Relaxed crystal structures

CuNi9O10 (P-1), relaxed in r2SCAN+U+rVV10:
{"group": "P-1", "cell": {"a": 5.095, "b": 5.903, "c": 6.581, "alpha": 102.59, "beta": 97.65, "gamma": 105.9}, "sites": [["Cu", "1a", 0, 0, 0], ["Ni", "1c", 0, 0.5, 0], ["Ni", "2i", 0.1998, 0.9004, 0.4], ["Ni", "2i", 0.2014, 0.4013, 0.3994], ["Ni", "2i", 0.3975, 0.2959, 0.8009], ["Ni", "2i", 0.3999, 0.7963, 0.7994], ["O", "2i", 0.0979, 0.448, 0.6993], ["O", "2i", 0.1013, 0.9488, 0.6992], ["O", "2i", 0.2913, 0.8568, 0.0968], ["O", "2i", 0.314, 0.3687, 0.1058], ["O", "2i", 0.4989, 0.2481, 0.4994]]}

CuZn3O4 (Pc), relaxed in r2SCAN+U+rVV10:
{"group": "Pc", "cell": {"a": 5.14, "b": 5.703, "c": 7.988, "beta": 127.49}, "sites": [["Cu", "2a", 0, 0.1579, 0], ["Zn", "2a", 0.2422, 0.3209, 0.7358], ["Zn", "2a", 0.4944, 0.1693, 0.4844], ["Zn", "2a", 0.7398, 0.3453, 0.229], ["O", "2a", 0.1343, 0.3511, 0.237], ["O", "2a", 0.3826, 0.1557, 0.9941], ["O", "2a", 0.6279, 0.3315, 0.7411], ["O", "2a", 0.8736, 0.1668, 0.4779]]}

Cu2CdO2 (I41/amd), relaxed in r2SCAN+U+rVV10:
{"group": "I4_1/amd", "origin": 2, "cell": {"a": 5.178, "c": 9.285}, "sites": [["Cd", "4a", 0, 0.75, 0.125], ["Cu", "8d", 0, 0, 0.5], ["O", "8e", 0, 0.25, 0.6431]]}

CuZn9O10 (Cm), relaxed in r2SCAN+U+rVV10:
{"group": "Cm", "cell": {"a": 5.578, "b": 16.128, "c": 5.199, "beta": 89.19}, "sites": [["Cu", "2a", 0.0048, 0, 0.0001], ["Zn", "4b", -0.0045, 0.1996, -0.0015], ["Zn", "4b", -0.0023, 0.3993, 0.0024], ["Zn", "2a", 0.3331, 0, 0.5046], ["Zn", "4b", 0.3319, 0.2001, 0.5], ["Zn", "4b", 0.3337, 0.4001, 0.4982], ["O", "2a", 1.0048, 0, 0.3803], ["O", "4b", 0.0002, 0.2002, 0.3778], ["O", "4b", 0, 0.4004, 0.3812], ["O", "2a", 0.3284, 0, 0.8872], ["O", "4b", 0.3313, 0.1997, 0.8792], ["O", "4b", 0.3289, 0.3993, 0.8756]]}

CuZn9O10 (P1), relaxed in r2SCAN+U+rVV10:
{"group": "P1", "cell": {"a": 7.625, "b": 5.586, "c": 6.113, "alpha": 90.48, "beta": 75.29, "gamma": 111.19}, "sites": [["Cu", "1a", 0.0025, -0.0009, 0.9963], ["Zn", "1a", 0.3994, 0.2033, 0.6004], ["Zn", "1a", 0.8012, 0.398, 0.2], ["Zn", "1a", 0.1996, 0.6024, 0.8023], ["Zn", "1a", 0.6011, 0.7996, 0.3987], ["Zn", "1a", 0.2011, 0.4338, 0.2992], ["Zn", "1a", 0.6009, 0.6333, 0.9001], ["Zn", "1a", -0.001, 0.8329, 0.4999], ["Zn", "1a", 0.4014, 0.0347, 0.1006], ["Zn", "1a", 0.8, 0.2327, 0.6997], ["O", "1a", 0.1534, 0.0764, 0.2328], ["O", "1a", 0.5501, 0.2749, 0.8273], ["O", "1a", 0.9514, 0.476, 0.4281], ["O", "1a", 0.3514, 0.677, 0.028], ["O", "1a", 0.75, 0.8749, 0.6276], ["O", "1a", 0.9541, 0.3114, 0.9226], ["O", "1a", 0.3521, 0.5124, 0.5274], ["O", "1a", 0.7515, 0.7031, 0.1261], ["O", "1a", 0.1494, 0.9132, 0.7312], ["O", "1a", 0.5525, 0.1084, 0.3284]]}

CuZn9O10 (P1), relaxed in r2SCAN+U+rVV10:
{"group": "P1", "cell": {"a": 8.553, "b": 5.63, "c": 5.179, "alpha": 89.39, "beta": 89.25, "gamma": 110.76}, "sites": [["Cu", "1a", 0.0088, 0.0115, 0.9884], ["Zn", "1a", 0.397, 0.1932, 0.0019], ["Zn", "1a", 0.7958, 0.4099, -0.0044], ["Zn", "1a", 0.1981, 0.5869, 0.0061], ["Zn", "1a", 0.6027, 0.8026, -0.0072], ["Zn", "1a", -0.0035, 0.3325, 0.5015], ["Zn", "1a", 0.4011, 0.5318, 0.5], ["Zn", "1a", 0.8039, 0.7413, 0.4864], ["Zn", "1a", 0.1988, 0.9293, 0.5034], ["Zn", "1a", 0.6, 0.1333, 0.4968], ["O", "1a", 0.0113, 0.0152, 0.3748], ["O", "1a", 0.4028, 0.2027, 0.3818], ["O", "1a", 0.8034, 0.4086, 0.376], ["O", "1a", 0.2037, 0.6023, 0.3854], ["O", "1a", 0.6039, 0.8061, 0.3741], ["O", "1a", 0.9898, 0.3295, 0.8845], ["O", "1a", 0.3985, 0.5266, 0.8816], ["O", "1a", 0.8017, 0.7407, 0.8655], ["O", "1a", 0.1963, 0.9153, 0.8864], ["O", "1a", 0.5967, 0.1325, 0.8775]]}

Cu7MgO8 (P-1), relaxed in r2SCAN+U+rVV10:
{"group": "P-1", "cell": {"a": 4.821, "b": 6.487, "c": 5.126, "alpha": 93.76, "beta": 101.52, "gamma": 91.21}, "sites": [["Mg", "1a", 0, 0, 0], ["Cu", "1c", 0, 0.5, 0], ["Cu", "2i", 0.5034, 0.252, -0.0045], ["Cu", "1f", 0.5, 0, 0.5], ["Cu", "1h", 0.5, 0.5, 0.5], ["Cu", "2i", -0.0053, 0.251, 0.4962], ["O", "2i", 0.7294, 0.0731, 0.2419], ["O", "2i", 0.7374, 0.5717, 0.2486], ["O", "2i", 0.2286, 0.3101, 0.2309], ["O", "2i", 0.2399, 0.814, 0.2486]]}

CuFe5O8 (F-43m), relaxed in r2SCAN+U+rVV10:
{"group": "F-43m", "cell": {"a": 8.422}, "sites": [["Cu", "4a", 0, 0, 0], ["Fe", "4c", 0.25, 0.25, 0.25], ["Fe", "16e", 0.6275, 0.6275, 0.6275], ["O", "16e", 0.3814, 0.3814, 0.3814], ["O", "16e", 0.8634, 0.8634, 0.8634]]}

CuZn9O10 (P1), relaxed in r2SCAN+U+rVV10:
{"group": "P1", "cell": {"a": 3.203, "b": 14.208, "c": 5.169, "alpha": 89.58, "beta": 89.17, "gamma": 97.86}, "sites": [["Cu", "1a", 0.0653, 0.0034, 0.9766], ["Zn", "1a", 0.5507, 0.2001, 0.009], ["Zn", "1a", 0.1817, 0.4, 0.004], ["Zn", "1a", 0.8051, 0.5998, -0.0019], ["Zn", "1a", 0.4287, 0.7996, -0.0085], ["Zn", "1a", 0.036, 0.1313, 0.5024], ["Zn", "1a", 0.6483, 0.3331, 0.5056], ["Zn", "1a", 0.2663, 0.5331, 0.5], ["Zn", "1a", 0.887, 0.7333, 0.4939], ["Zn", "1a", 0.5027, 0.9336, 0.4837], ["O", "1a", 0.0495, 0.0032, 0.3686], ["O", "1a", 0.5824, 0.201, 0.389], ["O", "1a", 0.192, 0.4006, 0.3849], ["O", "1a", 0.8101, 0.6006, 0.3791], ["O", "1a", 0.4307, 0.8008, 0.3726], ["O", "1a", 0.0087, 0.1326, 0.888], ["O", "1a", 0.643, 0.332, 0.8868], ["O", "1a", 0.2667, 0.5319, 0.8811], ["O", "1a", 0.8894, 0.7316, 0.8748], ["O", "1a", 0.4977, 0.9306, 0.8681]]}

CuZn9O10 (P1), relaxed in r2SCAN:
{"group": "P1", "cell": {"a": 8.579, "b": 5.646, "c": 5.194, "alpha": 89.4, "beta": 89.27, "gamma": 110.74}, "sites": [["Cu", "1a", 0.0103, 0.0135, 0.9862], ["Zn", "1a", 0.3971, 0.1935, 0.002], ["Zn", "1a", 0.796, 0.4104, -0.0045], ["Zn", "1a", 0.1983, 0.5869, 0.0061], ["Zn", "1a", 0.6031, 0.8031, -0.0072], ["Zn", "1a", -0.0037, 0.3319, 0.5008], ["Zn", "1a", 0.401, 0.5319, 0.5], ["Zn", "1a", 0.8038, 0.7413, 0.4866], ["Zn", "1a", 0.1983, 0.9292, 0.5028], ["Zn", "1a", 0.5999, 0.1334, 0.4968], ["O", "1a", 0.0108, 0.0147, 0.3737], ["O", "1a", 0.4024, 0.2023, 0.382], ["O", "1a", 0.803, 0.4084, 0.3759], ["O", "1a", 0.2033, 0.6019, 0.3854], ["O", "1a", 0.6036, 0.806, 0.3742], ["O", "1a", 0.9898, 0.3297, 0.8842], ["O", "1a", 0.3987, 0.5268, 0.8817], ["O", "1a", 0.8021, 0.7416, 0.8656], ["O", "1a", 0.1965, 0.915, 0.8862], ["O", "1a", 0.5967, 0.133, 0.8777]]}
